Relaxed structures from a DFT study of these cases:
- the reaction ZrCl3* + F* + HCl(g) → ZrCl4* + HF(g) at a top Zr atom (originally bonded to already come out onto the surface, 6.4 Å from its site, and has 6 F) on fluorinated monoclinic ZrO2(-111), with 18.0 F per nm²
- the reaction ZrCl4* → Zr vacancy + ZrCl4(g) at a top Zr atom (originally bonded to already come out onto the surface, 6.4 Å from its site, and has 6 F) on fluorinated monoclinic ZrO2(-111), with 18.0 F per nm²
- the reaction Zr* + 4 F* → Zr vacancy + ZrF4(g) at a top Zr atom (originally bonded to already come out onto the surface, 6.4 Å from its site, and has 6 F) on fluorinated monoclinic ZrO2(-111), with 18.0 F per nm²
- the reaction Zr* + 4 F* + 4 HCl(g) → Zr vacancy + ZrCl4(g) + 4 HF(g) at a top Zr atom (originally bonded to already come out onto the surface, 6.4 Å from its site, and has 6 F) on fluorinated monoclinic ZrO2(-111), with 18.0 F per nm²
- the reaction ZrCl3* + F* + SiCl4(g) → ZrCl4* + SiFCl3(g) at a top Zr atom (originally bonded to already come out onto the surface, 6.4 Å from its site, and has 6 F) on fluorinated monoclinic ZrO2(-111), with 18.0 F per nm²
- the reaction Zr* + 4 F* + 4 SiCl4(g) → Zr vacancy + ZrCl4(g) + 4 SiFCl3(g) at a top Zr atom (originally bonded to already come out onto the surface, 6.4 Å from its site, and has 6 F) on fluorinated monoclinic ZrO2(-111), with 18.0 F per nm²
- a top Zr atom (originally bonded to already come out onto the surface, 6.4 Å from its site, and has 6 F) carrying 3 Cl (the surface has 3 F fewer) on fluorinated monoclinic ZrO2(-111), with 18.0 F per nm²
- a top Zr atom (originally bonded to already come out onto the surface, 6.4 Å from its site, and has 6 F) carrying 4 Cl (the surface has 4 F fewer) on fluorinated monoclinic ZrO2(-111), with 18.0 F per nm²

They can include metastable forms and reference structures, such as a clean host or a free molecule. Learned potentials proposed many of the starting structures, and made any amorphous part.

A slab (Cl4F44O48Zr36), relaxed in r2SCAN+rVV10 with the first 48 atoms held:
132
Lattice="11.9703 0 0 -4.9808 11.1149 0 0 0 30" pbc="T T F"
F 9.416 1.998 6.005
F 3.769 5.708 6.004
F -1.879 9.416 6
F 6.556 1.361 6.582
F 0.907 5.067 6.582
F 7.224 8.771 6.582
F 2.499 2.951 6.812
F 8.819 6.657 6.812
F 3.168 10.36 6.813
F -0.054 2.424 6.918
F 6.268 6.127 6.92
F 0.618 9.832 6.919
F 1.662 0.015 7.116
F 7.983 3.722 7.116
F 2.332 7.427 7.116
F 10.669 0.321 7.457
F 5.018 4.027 7.457
F -0.633 7.733 7.457
Zr 9.733 2.516 7.792
Zr 4.082 6.221 7.793
Zr -1.568 9.925 7.79
O 4.276 0.652 7.855
O -1.375 4.358 7.854
O 4.945 8.062 7.856
Zr 6.382 0.217 8.083
Zr 0.73 3.923 8.081
Zr 7.05 7.628 8.082
Zr 3.832 2.529 8.253
Zr -1.818 6.235 8.253
Zr 4.502 9.94 8.254
F 8.421 0.907 8.529
F 2.77 4.612 8.528
F -2.88 8.319 8.529
Zr 0.496 0.382 8.725
Zr 6.815 4.087 8.724
Zr 1.165 7.793 8.724
F 1.828 2.098 8.913
F 8.149 5.802 8.914
F 2.499 9.507 8.915
O 5.924 2.207 8.965
O 0.273 5.912 8.964
O 6.593 9.617 8.966
O -0.662 2.122 9.224
O 5.658 5.827 9.225
O 0.008 9.533 9.225
O 8.57 3.279 9.473
O 2.92 6.984 9.473
O -2.73 10.69 9.473
O 3.834 2.954 10.206
O -1.822 6.632 10.21
O 4.53 10.391 10.199
O 6.658 0.242 10.519
O 0.974 3.902 10.502
O 7.353 7.634 10.557
O 0.23 0.297 10.835
O 6.558 4.004 10.814
O 0.88 7.713 10.835
Zr 5.548 2.018 11.102
Zr -0.085 5.722 11.138
Zr 6.222 9.423 11.142
O 4.253 0.471 11.324
Zr -0.261 2.341 11.299
Zr 6.028 6.061 11.337
O 4.934 7.86 11.257
O -1.393 4.142 11.409
Zr 0.387 9.767 11.36
Zr 8.619 3.531 11.486
Zr 2.954 7.227 11.538
O 9.73 1.738 11.586
O 4.09 5.427 11.563
O -1.587 9.149 11.569
Zr -2.686 10.985 11.556
Zr 8.433 0.152 11.761
Zr 2.745 3.884 11.809
Zr -2.853 7.574 11.786
O 2.463 9.316 12.017
O 1.763 1.911 12.108
O 8.089 5.554 12.129
O 1.687 5.662 12.219
O 7.321 1.996 12.325
O -3.97 9.394 12.381
O 4.538 2.997 12.667
O -1.152 6.643 12.694
O 5.16 10.317 12.686
F -0.26 2.528 13.389
O 6.003 6.352 13.428
O 0.462 10.049 13.412
O 3.431 7.536 13.603
F 8.822 3.67 13.72
O -2.269 11.112 13.683
O 8.077 0.006 13.932
O -3.249 7.419 13.928
O 2.412 3.71 13.983
F 0.904 7.473 14.122
Zr 2.196 9.187 14.13
Zr 7.713 5.514 14.211
O 0.199 0.054 14.337
Zr 1.454 1.699 14.348
F 0.059 5.044 14.336
Zr 7.538 1.98 14.637
Zr 4.555 3.291 14.592
O 6.54 3.831 14.635
F 6.255 8.79 14.554
Zr -3.51 9.458 14.594
O 5.6 1.41 14.712
Zr -1.146 6.922 14.679
Zr 5.248 10.817 14.666
F 9.723 1.637 14.853
O -1.471 8.873 15.027
Zr 4.833 7.094 15.071
O 4.085 5.221 15.196
Zr 1.881 5.462 15.203
Zr -0.634 10.84 15.209
F 9.469 5.539 15.435
F 3.976 9.259 15.366
F 3.294 1.879 15.5
F 6.717 6.259 15.803
F 1.18 9.746 15.798
F 0.611 2.362 15.905
F 2.755 7.185 15.978
F -2.767 10.852 15.991
F 0.166 6.509 16.222
F 7.909 8.659 16.397
F 7.716 1.841 16.517
F 1.933 4.478 16.779
F 4.567 0.103 17.047
F 5.267 7.799 16.956
Cl 5.774 10.833 17.117
Zr 6.795 8.61 18.319
Cl 7.749 6.51 18.74
Cl -3.537 10.006 19.214
Cl 5.143 8.74 19.956

A slab (Cl4F44O48Zr36), relaxed in r2SCAN+rVV10 with the first 48 atoms held:
132
Lattice="11.9703 0 0 -4.9808 11.1149 0 0 0 30" pbc="T T F"
F 9.416 1.998 6.005
F 3.769 5.708 6.004
F -1.879 9.416 6
F 6.556 1.361 6.582
F 0.907 5.067 6.582
F 7.224 8.771 6.582
F 2.499 2.951 6.812
F 8.819 6.657 6.812
F 3.168 10.36 6.813
F -0.054 2.424 6.918
F 6.268 6.127 6.92
F 0.618 9.832 6.919
F 1.662 0.015 7.116
F 7.983 3.722 7.116
F 2.332 7.427 7.116
F 10.669 0.321 7.457
F 5.018 4.027 7.457
F -0.633 7.733 7.457
Zr 9.733 2.516 7.792
Zr 4.082 6.221 7.793
Zr -1.568 9.925 7.79
O 4.276 0.652 7.855
O -1.375 4.358 7.854
O 4.945 8.062 7.856
Zr 6.382 0.217 8.083
Zr 0.73 3.923 8.081
Zr 7.05 7.628 8.082
Zr 3.832 2.529 8.253
Zr -1.818 6.235 8.253
Zr 4.502 9.94 8.254
F 8.421 0.907 8.529
F 2.77 4.612 8.528
F -2.88 8.319 8.529
Zr 0.496 0.382 8.725
Zr 6.815 4.087 8.724
Zr 1.165 7.793 8.724
F 1.828 2.098 8.913
F 8.149 5.802 8.914
F 2.499 9.507 8.915
O 5.924 2.207 8.965
O 0.273 5.912 8.964
O 6.593 9.617 8.966
O -0.662 2.122 9.224
O 5.658 5.827 9.225
O 0.008 9.533 9.225
O 8.57 3.279 9.473
O 2.92 6.984 9.473
O -2.73 10.69 9.473
O 3.828 2.943 10.207
O -1.817 6.655 10.202
O 4.528 10.387 10.205
O 6.654 0.232 10.504
O 0.977 3.878 10.506
O 7.351 7.657 10.538
O 0.239 0.301 10.835
O 6.553 3.997 10.83
O 0.877 7.729 10.831
Zr 5.555 2.013 11.086
Zr -0.088 5.716 11.123
Zr 6.222 9.423 11.135
O 4.244 0.471 11.325
Zr -0.289 2.343 11.288
Zr 6.026 6.064 11.331
O 4.94 7.863 11.269
O -1.394 4.137 11.37
Zr 0.386 9.773 11.361
O 4.081 5.427 11.539
Zr 2.943 7.23 11.539
Zr -2.68 10.963 11.545
O 9.721 1.736 11.606
Zr 8.608 3.56 11.557
O -1.582 9.149 11.599
Zr 8.433 0.143 11.764
Zr 2.757 3.906 11.798
Zr -2.872 7.563 11.781
O 2.443 9.331 12.039
O 8.063 5.624 12.081
O 1.764 1.89 12.155
O 1.685 5.673 12.154
O 7.288 1.941 12.335
O -3.985 9.397 12.401
O 4.575 2.992 12.668
O -1.186 6.592 12.678
O 5.191 10.334 12.696
F -0.256 2.53 13.403
O 5.927 6.209 13.441
O 0.473 10.14 13.434
O 3.477 7.58 13.575
O 8.738 3.707 13.676
O -2.294 11.089 13.698
O 2.465 3.733 13.937
O -3.253 7.407 13.926
O 8.129 0.021 13.962
F 0.816 7.588 14.026
Zr 2.193 9.162 14.15
Zr 7.741 5.454 14.2
Zr 1.476 1.715 14.26
F 0.108 5.064 14.317
O 0.212 0.103 14.469
Zr 7.773 2.104 14.53
F 5.658 1.376 14.626
Zr 4.575 3.339 14.581
Zr -1.12 6.872 14.648
F 6.228 8.775 14.552
Zr -3.533 9.43 14.613
Zr 5.227 10.757 14.684
O 6.509 3.782 14.77
F 9.838 1.629 14.906
O -1.488 8.83 15.05
Zr 4.776 6.997 15.058
Zr -0.661 10.72 15.193
O 4.017 5.13 15.346
F 3.372 1.826 15.379
F 3.926 9.222 15.412
Zr 1.802 5.129 15.547
F -2.487 5.57 15.482
F 0.964 2.972 15.771
F 6.701 6.242 15.778
F 1.125 9.645 15.816
F 2.625 7.056 15.851
F -2.692 10.776 16.044
F 0.165 6.408 16.247
F 7.675 1.783 16.402
F 7.865 8.644 16.408
F 4.716 0.278 16.921
F 5.199 7.729 16.938
Cl 5.718 10.773 17.158
F 2.084 4.632 17.324
Zr 6.721 8.52 18.316
Cl 7.666 6.417 18.724
Cl -3.615 9.902 19.255
Cl 5.06 8.632 19.944

A slab (Cl4F44O48Zr36), relaxed in r2SCAN+rVV10 with the first 48 atoms held:
132
Lattice="11.9703 0 0 -4.9808 11.1149 0 0 0 30" pbc="T T F"
F 9.416 1.998 6.005
F 3.769 5.708 6.004
F -1.879 9.416 6
F 6.556 1.361 6.582
F 0.907 5.067 6.582
F 7.224 8.771 6.582
F 2.499 2.951 6.812
F 8.819 6.657 6.812
F 3.168 10.36 6.813
F -0.054 2.424 6.918
F 6.268 6.127 6.92
F 0.618 9.832 6.919
F 1.662 0.015 7.116
F 7.983 3.722 7.116
F 2.332 7.427 7.116
F 10.669 0.321 7.457
F 5.018 4.027 7.457
F -0.633 7.733 7.457
Zr 9.733 2.516 7.792
Zr 4.082 6.221 7.793
Zr -1.568 9.925 7.79
O 4.276 0.652 7.855
O -1.375 4.358 7.854
O 4.945 8.062 7.856
Zr 6.382 0.217 8.083
Zr 0.73 3.923 8.081
Zr 7.05 7.628 8.082
Zr 3.832 2.529 8.253
Zr -1.818 6.235 8.253
Zr 4.502 9.94 8.254
F 8.421 0.907 8.529
F 2.77 4.612 8.528
F -2.88 8.319 8.529
Zr 0.496 0.382 8.725
Zr 6.815 4.087 8.724
Zr 1.165 7.793 8.724
F 1.828 2.098 8.913
F 8.149 5.802 8.914
F 2.499 9.507 8.915
O 5.924 2.207 8.965
O 0.273 5.912 8.964
O 6.593 9.617 8.966
O -0.662 2.122 9.224
O 5.658 5.827 9.225
O 0.008 9.533 9.225
O 8.57 3.279 9.473
O 2.92 6.984 9.473
O -2.73 10.69 9.473
O 3.83 2.952 10.209
O -1.811 6.649 10.204
O 4.53 10.392 10.198
O 6.651 0.236 10.5
O 0.985 3.903 10.509
O 7.341 7.653 10.528
O 0.227 0.295 10.834
O 6.549 4 10.832
O 0.886 7.717 10.835
Zr 5.548 2.019 11.092
Zr -0.085 5.722 11.134
Zr 6.22 9.422 11.133
O 4.251 0.471 11.331
Zr -0.273 2.342 11.296
Zr 6.027 6.066 11.326
O 4.927 7.864 11.263
O -1.386 4.144 11.379
Zr 0.383 9.771 11.353
Zr 2.951 7.226 11.538
Zr -2.686 10.977 11.547
O 9.727 1.738 11.615
Zr 8.615 3.563 11.553
O 4.075 5.424 11.554
O -1.58 9.151 11.578
Zr 8.434 0.152 11.749
Zr 2.741 3.883 11.806
Zr -2.867 7.567 11.77
O 2.451 9.33 12.033
O 1.772 1.898 12.106
O 8.078 5.621 12.067
O 1.679 5.667 12.241
O 7.282 1.95 12.325
O -3.975 9.384 12.375
O 4.539 2.989 12.695
O -1.159 6.635 12.685
O 5.161 10.312 12.688
F -0.241 2.525 13.391
O 5.979 6.297 13.417
O 0.466 10.078 13.433
O 3.435 7.55 13.599
O 8.719 3.712 13.673
O -2.269 11.075 13.683
O 8.115 0.042 13.945
O -3.25 7.404 13.918
O 2.389 3.721 13.978
F 0.9 7.485 14.105
Zr 2.216 9.202 14.138
Zr 7.731 5.455 14.188
O 0.214 0.046 14.34
Zr 1.474 1.69 14.326
F 0.02 5.04 14.336
Zr 7.739 2.115 14.521
F 6.259 8.781 14.532
F 5.638 1.367 14.605
Zr 4.524 3.375 14.603
Zr -3.529 9.432 14.584
O 6.472 3.796 14.746
Zr -1.172 6.88 14.667
Zr 5.255 10.819 14.662
F 9.812 1.664 14.897
Zr 4.857 7.1 15.052
O -1.485 8.838 15.055
O 4.045 5.248 15.17
Zr 1.857 5.512 15.153
Zr -0.666 10.725 15.188
F 3.382 1.836 15.405
F 3.99 9.266 15.367
F 9.444 5.577 15.497
F 6.7 6.234 15.783
F 1.153 9.679 15.803
F 0.69 2.328 15.921
F 2.754 7.212 15.96
F -2.73 10.811 16.002
F 0.164 6.529 16.204
F 7.638 1.799 16.393
F 7.902 8.634 16.387
F 1.916 4.519 16.727
F 4.68 0.237 16.937
F 5.272 7.794 16.946
Cl 5.801 10.812 17.113
Zr 6.799 8.577 18.316
Cl 7.703 6.457 18.734
Cl -3.502 9.947 19.201
Cl 5.153 8.746 19.955
